Relaxed structures from a DFT study of HNMe2 adsorbed on α-cristobalite SiO2(101) with 2.4 OSiMe3 and 2.4 OH per nm²

They can include metastable forms and reference structures, such as a clean host or a free molecule. Learned potentials proposed many of the starting structures, and made any amorphous part.

A slab (C14H55NO64Si36), relaxed in r2SCAN+rVV10 with the first 40 atoms held:
170
Lattice="12.8567 0 0 -2.0524 12.6918 0 0 0 33" pbc="T T F"
H 7.08 2.814 5
H 3.353 5.987 5
H -0.375 9.16 5
H 8.755 12.333 5
H 1.73 0.184 5.474
H 10.859 3.357 5.474
H 7.132 6.53 5.474
H 3.405 9.703 5.474
O 5.86 1.102 6.332
O 2.133 4.275 6.332
O 11.262 7.448 6.332
O 7.535 10.621 6.332
Si 6.589 2.542 6.355
Si 2.862 5.715 6.355
Si -0.866 8.888 6.355
Si 8.264 12.061 6.355
Si 2.254 0.294 6.843
O 9.267 0.518 6.773
Si 11.383 3.467 6.843
O 5.539 3.691 6.773
Si 7.656 6.64 6.843
O 1.812 6.864 6.773
Si 3.929 9.813 6.843
O 10.941 10.037 6.773
O 0 2.816 6.898
O 9.129 5.989 6.898
O 5.402 9.162 6.898
O 1.675 12.335 6.898
Si 5.232 0.017 7.345
O 2.383 1.84 7.29
Si 1.505 3.19 7.345
O 11.512 5.013 7.29
Si 10.634 6.363 7.345
O 7.785 8.186 7.29
Si 6.907 9.536 7.345
O 4.058 11.358 7.29
O 7.806 2.577 7.414
O 4.078 5.75 7.414
O 0.351 8.923 7.414
O 9.48 12.096 7.414
Si 9.104 1.726 7.829
Si 1.65 8.066 7.847
Si 10.774 11.237 7.848
O 10.413 2.671 7.866
Si 5.374 4.889 7.851
O 6.682 5.84 7.865
O 2.955 9.018 7.865
O -0.772 12.184 7.867
O 5.294 0.634 8.836
O 1.572 3.817 8.833
O 10.693 6.984 8.836
O 6.906 10.128 8.864
O 8.869 1.145 9.306
O 5.159 4.288 9.334
O 1.455 7.487 9.342
O 10.529 10.656 9.334
O 0.457 1.882 10.188
O 9.498 5.093 10.184
O 2.109 11.41 10.218
Si 4.823 0.195 10.313
Si 1.095 3.363 10.303
Si 10.198 6.548 10.307
O 5.835 8.242 10.319
Si 6.479 9.72 10.379
O 11.065 0.604 10.661
Si 9.575 1.206 10.749
O -0.151 10.121 10.694
O 3.707 1.241 10.834
O 7.304 3.731 10.784
Si 5.804 4.334 10.817
O -0.031 4.391 10.833
O 3.587 6.957 10.838
Si 2.087 7.534 10.828
O 9.116 7.611 10.847
Si -1.653 10.694 10.801
O 5.402 10.764 10.993
Si 12.54 0.916 11.236
O 6.058 0.235 11.347
O 9.664 2.72 11.326
O 2.321 3.404 11.35
Si 8.809 4.09 11.256
O 11.44 6.541 11.341
Si 1.325 10.448 11.261
O 5.891 5.844 11.379
Si 5.088 7.261 11.38
O 2.101 9.041 11.429
O 7.759 9.772 11.37
O -1.576 12.208 11.38
O 8.686 0.305 11.726
Si 3.572 2.503 11.839
O 4.901 3.423 11.805
Si -0.144 5.668 11.817
O 1.182 6.592 11.781
O 10.346 9.771 11.807
Si 9.003 8.869 11.861
Si 5.295 12.107 11.885
O 12.502 1.591 12.709
O 8.86 4.746 12.743
O 1.272 11.147 12.728
H 12.158 2.485 12.799
O 5.141 7.92 12.832
H 0.977 12.062 12.78
H 8.365 5.562 12.871
H 7.371 2.294 13.218
O 3.307 1.919 13.307
O -0.334 5.121 13.321
O 8.817 8.3 13.349
H 4.368 7.96 13.511
O 5.173 11.884 13.481
H 0.261 8.066 13.825
H 11.364 7.997 13.933
H 8.065 12.412 13.993
H 5.915 1.895 14.109
H 9.909 1.449 14.183
C 7.001 1.946 14.184
H 2.453 9.885 14.153
H 6.554 6.4 14.318
H 6.149 9.596 14.286
H 2.486 7.559 14.491
C -0.572 7.732 14.454
Si 7.76 0.302 14.619
C 9.628 0.48 14.604
N 3.338 8.063 14.716
H 0.829 3.018 14.792
Si -0.43 5.901 14.787
H 0.653 1.278 14.94
Si 3.039 1.905 14.939
H 7.26 2.713 14.92
Si 8.137 8.224 14.855
H 4.246 4.066 14.992
H 8.054 5.73 14.996
C 3.008 9.464 14.986
H 7.442 10.56 15.01
H 10.074 5.224 15.089
H 1.999 5.466 15.102
C 7.34 6.552 15.063
C 6.921 9.602 15.054
H 3.934 10.029 15.096
H 2.447 12.604 15.055
C 1.23 2.134 15.29
H 0.76 12.155 15.277
H -0.533 8.31 15.38
C 3.563 0.217 15.527
H 10.045 0.423 15.613
H 4.191 6.383 15.649
C 4.054 3.272 15.719
C 10.993 5.115 15.666
H 11.194 4.043 15.757
C 1.135 5.596 15.759
C 3.988 7.432 15.861
H 2.417 9.578 15.906
H 4.939 7.934 16.035
H 10.003 9.4 15.977
H 6.446 9.542 16.037
H 5.024 2.913 16.065
H 6.877 6.483 16.051
H 10.169 7.656 16.202
C 9.452 8.472 16.152
C 5.155 12.439 16.311
H 1.07 2.243 16.366
H 1.065 4.7 16.376
H 1.339 6.438 16.425
H 4.094 12.196 16.362
H 3.704 0.199 16.611
H 3.533 3.714 16.571
H 10.832 5.509 16.672
H 5.72 11.572 16.654
H 3.389 7.5 16.778
H 7.395 0.561 17.018
H 8.97 8.553 17.131

A slab (C14H55NO64Si36), relaxed in r2SCAN+rVV10 with the first 40 atoms held:
170
Lattice="12.8567 0 0 -2.0524 12.6918 0 0 0 33" pbc="T T F"
H 7.08 2.814 5
H 3.353 5.987 5
H -0.375 9.16 5
H 8.755 12.333 5
H 1.73 0.184 5.474
H 10.859 3.357 5.474
H 7.132 6.53 5.474
H 3.405 9.703 5.474
O 5.86 1.102 6.332
O 2.133 4.275 6.332
O 11.262 7.448 6.332
O 7.535 10.621 6.332
Si 6.589 2.542 6.355
Si 2.862 5.715 6.355
Si -0.866 8.888 6.355
Si 8.264 12.061 6.355
Si 2.254 0.294 6.843
O 9.267 0.518 6.773
Si 11.383 3.467 6.843
O 5.539 3.691 6.773
Si 7.656 6.64 6.843
O 1.812 6.864 6.773
Si 3.929 9.813 6.843
O 10.941 10.037 6.773
O 0 2.816 6.898
O 9.129 5.989 6.898
O 5.402 9.162 6.898
O 1.675 12.335 6.898
Si 5.232 0.017 7.345
O 2.383 1.84 7.29
Si 1.505 3.19 7.345
O 11.512 5.013 7.29
Si 10.634 6.363 7.345
O 7.785 8.186 7.29
Si 6.907 9.536 7.345
O 4.058 11.358 7.29
O 7.806 2.577 7.414
O 4.078 5.75 7.414
O 0.351 8.923 7.414
O 9.48 12.096 7.414
Si 9.104 1.726 7.829
Si 1.65 8.066 7.847
Si 10.774 11.236 7.848
O 10.413 2.671 7.866
Si 5.374 4.889 7.851
O 6.682 5.839 7.865
O 2.955 9.018 7.865
O -0.772 12.184 7.867
O 5.296 0.633 8.836
O 1.573 3.815 8.834
O 10.693 6.982 8.837
O 6.906 10.127 8.865
O 8.865 1.144 9.305
O 5.158 4.288 9.335
O 1.452 7.488 9.341
O 10.529 10.656 9.334
O 0.437 1.891 10.186
O 9.481 5.102 10.186
O 2.089 11.419 10.212
Si 4.811 0.2 10.31
Si 1.084 3.368 10.303
Si 10.188 6.553 10.307
O 5.82 8.247 10.317
Si 6.469 9.724 10.377
O 11.052 0.599 10.669
O -0.161 10.119 10.71
Si 9.565 1.209 10.75
O 3.698 1.255 10.818
O 7.295 3.73 10.795
Si 5.795 4.337 10.821
O -0.038 4.406 10.823
O 3.578 6.954 10.845
Si 2.081 7.539 10.828
O 9.11 7.625 10.837
Si -1.661 10.7 10.805
O 5.392 10.774 10.982
Si 12.529 0.92 11.236
O 9.66 2.725 11.321
Si 8.8 4.093 11.259
O 11.424 6.545 11.348
Si 1.319 10.453 11.262
O 6.038 0.235 11.354
O 2.303 3.404 11.358
O 5.886 5.849 11.378
Si 5.08 7.265 11.381
O 2.102 9.049 11.422
O 7.742 9.774 11.377
O -1.58 12.216 11.376
O 8.667 0.318 11.727
Si 3.561 2.506 11.837
O 4.885 3.433 11.808
Si -0.153 5.676 11.816
O 1.168 6.606 11.782
O 10.33 9.785 11.812
Si 8.992 8.875 11.861
Si 5.281 12.111 11.884
O 12.491 1.596 12.708
O 8.857 4.746 12.747
O 1.278 11.15 12.73
H 12.148 2.491 12.799
O 5.136 7.927 12.831
H 0.992 12.069 12.785
H 8.36 5.559 12.881
H 7.377 2.29 13.213
O 3.301 1.903 13.3
O -0.336 5.121 13.319
O 8.81 8.295 13.346
H 4.372 7.957 13.52
O 5.163 11.878 13.478
H 0.265 8.064 13.837
H 11.368 7.997 13.937
H 8.048 12.419 13.971
H 5.911 1.89 14.087
H 9.905 1.446 14.24
C 6.997 1.942 14.175
H 2.457 9.873 14.153
H 6.546 6.396 14.313
H 6.141 9.595 14.29
H 2.494 7.546 14.501
C -0.569 7.729 14.461
Si 7.747 0.296 14.617
C 9.616 0.462 14.616
N 3.341 8.055 14.733
H 0.821 3.027 14.771
Si -0.432 5.897 14.787
H 0.627 1.288 14.925
Si 3.019 1.89 14.931
H 7.248 2.709 14.913
Si 8.13 8.221 14.852
H 4.2 4.063 15.019
H 8.044 5.727 14.997
C 3.002 9.456 14.995
H 7.437 10.557 15.011
H 10.072 5.224 15.086
H 1.997 5.457 15.105
C 7.33 6.549 15.059
C 6.916 9.6 15.055
H 3.924 10.025 15.117
H 2.398 12.566 15.056
C 1.211 2.14 15.273
H 0.703 12.144 15.264
H -0.534 8.303 15.39
C 3.515 0.195 15.52
H 10.032 0.354 15.622
C 4.042 3.242 15.723
H 11.188 4.037 15.749
C 10.989 5.11 15.663
H 4.187 6.38 15.685
C 1.133 5.587 15.76
C 3.982 7.431 15.888
H 2.396 9.57 15.905
H 5.027 2.886 16.027
H 6.865 6.483 16.047
H 9.998 9.391 15.978
H 6.443 9.537 16.039
H 4.93 7.935 16.068
C 9.446 8.464 16.149
H 10.161 7.645 16.197
H 1.05 2.255 16.349
C 5.124 12.441 16.306
H 1.06 4.689 16.375
H 1.337 6.427 16.428
H 4.054 12.242 16.357
H 3.647 0.174 16.605
H 3.541 3.647 16.605
H 5.652 11.548 16.641
H 10.83 5.5 16.67
H 3.373 7.504 16.798
H 7.398 0.549 17.02
H 8.963 8.542 17.128

A slab (C14H55NO64Si36), relaxed in r2SCAN+rVV10 with the first 40 atoms held:
170
Lattice="12.8567 0 0 -2.0524 12.6918 0 0 0 33" pbc="T T F"
H 7.08 2.814 5
H 3.353 5.987 5
H -0.375 9.16 5
H 8.755 12.333 5
H 1.73 0.184 5.474
H 10.859 3.357 5.474
H 7.132 6.53 5.474
H 3.405 9.703 5.474
O 5.86 1.102 6.332
O 2.133 4.275 6.332
O 11.262 7.448 6.332
O 7.535 10.621 6.332
Si 6.589 2.542 6.355
Si 2.862 5.715 6.355
Si -0.866 8.888 6.355
Si 8.264 12.061 6.355
Si 2.254 0.294 6.843
O 9.267 0.518 6.773
Si 11.383 3.467 6.843
O 5.539 3.691 6.773
Si 7.656 6.64 6.843
O 1.812 6.864 6.773
Si 3.929 9.813 6.843
O 10.941 10.037 6.773
O 0 2.816 6.898
O 9.129 5.989 6.898
O 5.402 9.162 6.898
O 1.675 12.335 6.898
Si 5.232 0.017 7.345
O 2.383 1.84 7.29
Si 1.505 3.19 7.345
O 11.512 5.013 7.29
Si 10.634 6.363 7.345
O 7.785 8.186 7.29
Si 6.907 9.536 7.345
O 4.058 11.358 7.29
O 7.806 2.577 7.414
O 4.078 5.75 7.414
O 0.351 8.923 7.414
O 9.48 12.096 7.414
Si 9.103 1.723 7.831
Si 5.376 4.892 7.846
Si 1.647 8.066 7.841
O 10.411 2.671 7.866
O 6.682 5.846 7.866
O 2.957 9.012 7.866
Si 10.779 11.234 7.859
O -0.775 12.191 7.866
O 5.262 0.628 8.838
O 1.57 3.804 8.839
O 10.671 7.006 8.83
O 6.92 10.164 8.842
O 8.867 1.132 9.307
O 5.184 4.305 9.336
O 1.415 7.472 9.321
O 10.607 10.643 9.358
O 9.571 5.089 10.201
Si 4.825 0.209 10.338
O 0.509 1.881 10.264
Si 1.137 3.368 10.33
Si 10.232 6.561 10.317
O 5.827 8.262 10.255
Si 6.48 9.739 10.337
O 2.129 11.42 10.286
O 11.094 0.606 10.618
Si 9.598 1.183 10.739
O 3.603 6.916 10.685
O 7.358 3.78 10.768
Si 5.851 4.354 10.806
Si 2.11 7.525 10.776
O 3.739 1.273 10.878
O 0.007 4.39 10.867
O 9.139 7.587 10.917
O -0.117 10.117 10.877
Si -1.624 10.687 10.855
O 5.389 10.759 10.956
O 6.122 0.29 11.299
Si 12.544 0.911 11.267
O 9.689 2.695 11.315
O 2.383 3.447 11.35
Si 8.867 4.083 11.257
O 11.507 6.576 11.304
Si 5.072 7.247 11.266
O 7.757 9.778 11.32
O 5.917 5.874 11.374
O 2.205 9.028 11.354
Si 1.401 10.448 11.369
O -1.595 12.198 11.435
O 8.739 0.266 11.737
O 4.973 3.446 11.799
Si -0.097 5.693 11.816
O 1.239 6.601 11.773
O 10.328 9.771 11.843
Si 5.311 12.113 11.846
Si 3.63 2.544 11.863
Si 8.975 8.881 11.88
O 12.423 1.561 12.751
H 12.086 2.459 12.832
O 8.943 4.702 12.756
O 5.014 7.862 12.771
O 1.492 11.132 12.809
H 8.395 5.471 12.943
H 4.569 8.709 12.883
O -0.309 5.194 13.333
O 3.407 2.07 13.378
O 8.663 8.393 13.377
O 5.136 11.776 13.409
H 7.628 2.223 13.541
H 0.718 11.165 13.463
H -0.383 8.194 13.594
H 10.794 7.684 13.782
H 5.961 1.828 13.961
H 6.623 6.113 14.001
H 3.665 5.085 14.143
H 6.285 9.898 14.207
H -0.951 10.16 14.198
H 9.888 0.608 14.255
C 6.991 1.795 14.32
C -1.097 7.725 14.279
H -1.897 12.352 14.285
H 0.904 3.616 14.429
N -0.418 10.903 14.639
Si 7.527 0.056 14.724
H 5.115 4.229 14.663
Si -0.467 6.048 14.752
Si 7.892 8.094 14.812
Si 3.168 2.755 14.867
C 4.059 4.391 14.89
H 8.044 5.587 14.946
C 7.262 6.342 14.858
H 1.88 6.79 14.886
H 0.847 1.951 14.961
C 9.365 0.08 15.056
C 1.338 2.907 15.133
C 6.478 9.27 15.075
H 7.747 11.775 15.136
C -1.354 11.915 15.121
H 7.073 2.449 15.193
H -1.197 8.352 15.164
H 10.25 4.973 15.305
H 5.56 8.722 15.295
H 1.04 9.562 15.332
H 1.26 0.013 15.619
C 1.174 6.332 15.585
H 6.626 6.242 15.743
C 0.379 10.335 15.724
C 11.214 5.072 15.809
H 10.784 11.508 15.846
H 3.461 11.917 15.847
H 3.996 4.881 15.864
H 6.69 9.925 15.921
H 3.547 0.595 15.997
H 9.571 0.612 15.99
H 11.603 4.064 15.971
H 1.636 5.434 15.988
H 1.106 3.236 16.149
C 4.505 12.031 16.141
C 3.865 1.625 16.169
H 4.954 1.636 16.191
C 9.094 8.336 16.218
H 9.586 9.311 16.165
H 0.999 11.122 16.157
H 9.861 7.564 16.263
H 1.029 7.034 16.412
H 4.879 11.047 16.424
H -0.236 9.908 16.529
H 11.052 5.53 16.787
H 4.54 12.674 17.024
H 3.506 1.926 17.157
H 8.534 8.304 17.158

A slab (C14H55NO64Si36), relaxed in r2SCAN+rVV10 with the first 40 atoms held:
170
Lattice="12.8567 0 0 -2.0524 12.6918 0 0 0 33" pbc="T T F"
H 7.08 2.814 5
H 3.353 5.987 5
H -0.375 9.16 5
H 8.755 12.333 5
H 1.73 0.184 5.474
H 10.859 3.357 5.474
H 7.132 6.53 5.474
H 3.405 9.703 5.474
O 5.86 1.102 6.332
O 2.133 4.275 6.332
O 11.262 7.448 6.332
O 7.535 10.621 6.332
Si 6.589 2.542 6.355
Si 2.862 5.715 6.355
Si -0.866 8.888 6.355
Si 8.264 12.061 6.355
Si 2.254 0.294 6.843
O 9.267 0.518 6.773
Si 11.383 3.467 6.843
O 5.539 3.691 6.773
Si 7.656 6.64 6.843
O 1.812 6.864 6.773
Si 3.929 9.813 6.843
O 10.941 10.037 6.773
O 0 2.816 6.898
O 9.129 5.989 6.898
O 5.402 9.162 6.898
O 1.675 12.335 6.898
Si 5.232 0.017 7.345
O 2.383 1.84 7.29
Si 1.505 3.19 7.345
O 11.512 5.013 7.29
Si 10.634 6.363 7.345
O 7.785 8.186 7.29
Si 6.907 9.536 7.345
O 4.058 11.358 7.29
O 7.806 2.577 7.414
O 4.078 5.75 7.414
O 0.351 8.923 7.414
O 9.48 12.096 7.414
Si 9.103 1.722 7.835
Si 5.377 4.892 7.846
Si 1.648 8.067 7.839
O 10.41 2.671 7.866
O 6.681 5.846 7.866
O 2.956 9.016 7.866
Si 10.778 11.234 7.855
O -0.774 12.19 7.865
O 5.27 0.641 8.834
O 1.532 3.799 8.85
O 10.667 7.003 8.829
O 6.932 10.155 8.845
O 8.877 1.12 9.308
O 5.185 4.295 9.333
O 1.426 7.475 9.32
O 10.596 10.635 9.346
O 9.607 5.071 10.22
O 2.116 11.416 10.244
Si 4.836 0.197 10.322
O 0.488 1.888 10.297
Si 10.246 6.555 10.321
O 5.866 8.23 10.252
Si 6.502 9.714 10.338
Si 1.126 3.37 10.355
O 11.096 0.572 10.641
Si 9.6 1.159 10.747
O 7.376 3.769 10.742
O 3.63 6.92 10.664
Si 5.864 4.326 10.8
Si 2.136 7.516 10.767
O -0.108 10.096 10.811
Si -1.619 10.668 10.834
O 3.731 1.219 10.9
O 9.139 7.566 10.918
O 5.395 10.726 10.944
O 0.023 4.385 10.963
O 6.116 0.245 11.298
Si 12.547 0.883 11.286
O 9.693 2.67 11.32
O 2.41 3.43 11.333
Si 8.88 4.064 11.26
O 11.536 6.602 11.285
Si 5.098 7.227 11.265
O 7.767 9.759 11.334
Si 1.4 10.418 11.302
O 5.915 5.839 11.385
O 2.218 9.024 11.352
O -1.554 12.183 11.403
O 8.73 0.242 11.737
O 4.997 3.389 11.78
O 1.277 6.598 11.768
O 10.341 9.753 11.815
Si 5.314 12.072 11.846
Si 3.638 2.517 11.861
Si -0.085 5.732 11.856
Si 8.992 8.861 11.885
O 12.439 1.481 12.79
O 8.933 4.666 12.764
O 5.037 7.841 12.766
O 1.467 11.021 12.807
H 12.073 2.362 12.91
H 4.656 8.717 12.884
H 8.43 5.464 12.952
H 1.238 11.941 12.979
O 3.401 2.012 13.369
O -0.313 5.367 13.404
O 8.708 8.372 13.383
O 5.116 11.711 13.397
H -0.105 8.444 13.508
H 7.604 2.132 13.581
H 11.053 8.108 13.844
H 5.913 1.772 13.939
H 3.715 5.044 14.015
H -0.954 12.161 14.127
H 6.737 6.084 14.158
C 6.929 1.715 14.333
C -0.799 8.055 14.259
H 6.358 9.906 14.289
H 9.815 0.397 14.359
H 0.89 3.616 14.378
H 5.152 4.171 14.552
H 2.127 6.847 14.724
C 4.103 4.369 14.784
Si -0.292 6.338 14.762
Si 5.367 12.659 14.754
Si 3.173 2.754 14.853
Si 7.987 8.105 14.853
H 0.692 10.629 14.894
H 0.862 1.968 15.005
H 8.234 5.594 14.995
C 7.431 6.331 14.967
C 1.343 2.942 15.105
H -0.759 8.729 15.118
C 6.493 9.188 15.096
H -1.758 10.894 15.072
C -1.015 11.708 15.118
H 6.99 2.364 15.211
H 5.587 8.582 15.155
C 7.181 12.683 15.192
H 7.589 11.704 15.44
C 1.42 6.485 15.474
H 10.4 5.453 15.564
N 0.298 11.278 15.565
H 4.067 4.901 15.737
H 3.259 11.876 15.755
H -1.398 12.466 15.806
H 1.804 5.552 15.882
H 6.863 6.219 15.896
C 11.414 5.507 15.964
H 6.586 9.748 16.029
H 3.442 0.646 16.088
H 9.395 0.648 16.052
H 1.129 3.323 16.107
H 11.752 4.483 16.139
H 9.534 9.539 16.145
C 4.303 11.902 16.077
H 4.917 1.622 16.22
C 3.829 1.665 16.2
H 10.099 7.868 16.168
C 9.212 8.496 16.198
H 1.396 7.221 16.284
H 4.616 10.877 16.279
H 11.378 6.019 16.928
C 0.271 10.693 16.891
H -0.467 9.879 17.007
H 4.351 12.462 17.013
H 1.258 10.303 17.144
H 3.492 2.054 17.165
H 8.73 8.35 17.169
H 0.017 11.464 17.624

A slab (C12H48O64Si36), relaxed in r2SCAN+rVV10 with the first 40 atoms held:
160
Lattice="12.8567 0 0 -2.0524 12.6918 0 0 0 29" pbc="T T F"
H 7.08 2.814 5
H 3.353 5.987 5
H -0.375 9.16 5
H 8.755 12.333 5
H 1.73 0.184 5.474
H 10.859 3.357 5.474
H 7.132 6.53 5.474
H 3.405 9.703 5.474
O 5.86 1.102 6.332
O 2.133 4.275 6.332
O 11.262 7.448 6.332
O 7.535 10.621 6.332
Si 6.589 2.542 6.355
Si 2.862 5.715 6.355
Si -0.866 8.888 6.355
Si 8.264 12.061 6.355
Si 2.254 0.294 6.843
O 9.267 0.518 6.773
Si 11.383 3.467 6.843
O 5.539 3.691 6.773
Si 7.656 6.64 6.843
O 1.812 6.864 6.773
Si 3.929 9.813 6.843
O 10.941 10.037 6.773
O 0 2.816 6.898
O 9.129 5.989 6.898
O 5.402 9.162 6.898
O 1.675 12.335 6.898
Si 5.232 0.017 7.345
O 2.383 1.84 7.29
Si 1.505 3.19 7.345
O 11.512 5.013 7.29
Si 10.634 6.363 7.345
O 7.785 8.186 7.29
Si 6.907 9.536 7.345
O 4.058 11.358 7.29
O 7.806 2.577 7.414
O 4.078 5.75 7.414
O 0.351 8.923 7.414
O 9.48 12.096 7.414
Si 9.104 1.722 7.835
Si 5.376 4.891 7.847
Si 1.649 8.069 7.839
O 10.411 2.671 7.866
O 6.681 5.845 7.866
O 2.957 9.015 7.865
Si 10.778 11.235 7.854
O -0.774 12.19 7.865
O 5.28 0.634 8.837
O 10.675 7 8.829
O 6.937 10.15 8.846
O 1.52 3.801 8.851
O 8.879 1.123 9.31
O 5.18 4.294 9.334
O 1.43 7.485 9.324
O 10.586 10.639 9.344
O 9.611 5.063 10.216
O 2.123 11.402 10.236
Si 4.84 0.182 10.321
O 0.49 1.883 10.3
Si 10.25 6.547 10.317
O 5.88 8.22 10.258
Si 6.51 9.706 10.34
Si 1.123 3.368 10.358
O 11.094 0.575 10.649
O 7.375 3.765 10.73
O 3.634 6.936 10.67
Si 9.597 1.159 10.751
Si 5.862 4.321 10.799
Si 2.137 7.524 10.773
O -0.11 10.097 10.787
Si -1.62 10.666 10.828
O 3.733 1.211 10.885
O 9.138 7.559 10.902
O 5.4 10.716 10.943
O 0.022 4.373 10.989
O 6.113 0.228 11.31
Si 12.548 0.88 11.291
O 9.684 2.668 11.334
O 2.417 3.427 11.322
Si 8.874 4.064 11.258
O 11.536 6.594 11.286
Si 5.105 7.224 11.272
O 7.774 9.753 11.339
Si 1.39 10.421 11.302
O 5.911 5.83 11.39
O 2.207 9.027 11.376
O -1.556 12.178 11.407
O 8.727 0.236 11.736
Si 3.64 2.507 11.847
O 5.001 3.377 11.78
O 1.282 6.589 11.759
O 10.348 9.742 11.807
Si 5.318 12.058 11.848
Si -0.083 5.732 11.865
Si 9.001 8.848 11.876
O 12.444 1.484 12.793
O 8.912 4.675 12.759
O 5.05 7.832 12.776
O 1.429 11.061 12.793
H 12.062 2.36 12.905
H 8.462 5.509 12.922
H 4.67 8.707 12.901
H 1.08 11.949 12.92
O 3.391 1.992 13.349
O -0.306 5.404 13.423
O 8.729 8.334 13.367
H 0.016 8.488 13.445
O 5.141 11.685 13.401
H 7.652 2.127 13.637
H 11.18 8.204 13.849
H 5.963 1.722 13.953
H 3.867 4.958 14.171
C -0.659 8.136 14.23
H 9.881 0.336 14.297
H 6.402 9.878 14.332
C 6.972 1.677 14.367
H 0.927 3.617 14.398
H 6.855 6.049 14.387
H 2.257 6.809 14.546
H 5.242 3.987 14.694
Si -0.176 6.417 14.749
Si 5.438 12.621 14.755
Si 3.178 2.666 14.86
C 4.198 4.225 14.911
Si 8.088 8.129 14.882
H 0.837 1.976 15.039
C 1.361 2.93 15.126
H 8.448 5.63 15.056
C 7.622 6.34 15.112
H 5.663 8.504 15.148
H -0.565 8.834 15.065
C 6.547 9.143 15.123
C 7.26 12.643 15.147
H 7.003 2.305 15.261
C 1.582 6.506 15.35
H 7.662 11.663 15.406
H 10.543 5.629 15.718
H 1.943 5.565 15.76
H 3.385 11.762 15.808
H 4.16 4.708 15.89
H 9.665 9.705 15.944
H 3.319 0.464 15.975
H 9.497 0.62 15.993
C 11.583 5.663 16.047
H 4.849 1.332 16.132
C 3.767 1.448 16.133
H 1.174 3.329 16.126
H 7.166 6.232 16.101
H 1.65 7.263 16.137
H 10.246 8.051 16.137
C 9.354 8.674 16.133
H 6.606 9.678 16.072
C 4.427 11.858 16.117
H 11.899 4.636 16.243
H 4.792 10.859 16.356
H 11.625 6.214 16.989
H 4.456 12.456 17.03
H 3.468 1.787 17.129
H 8.913 8.638 17.133
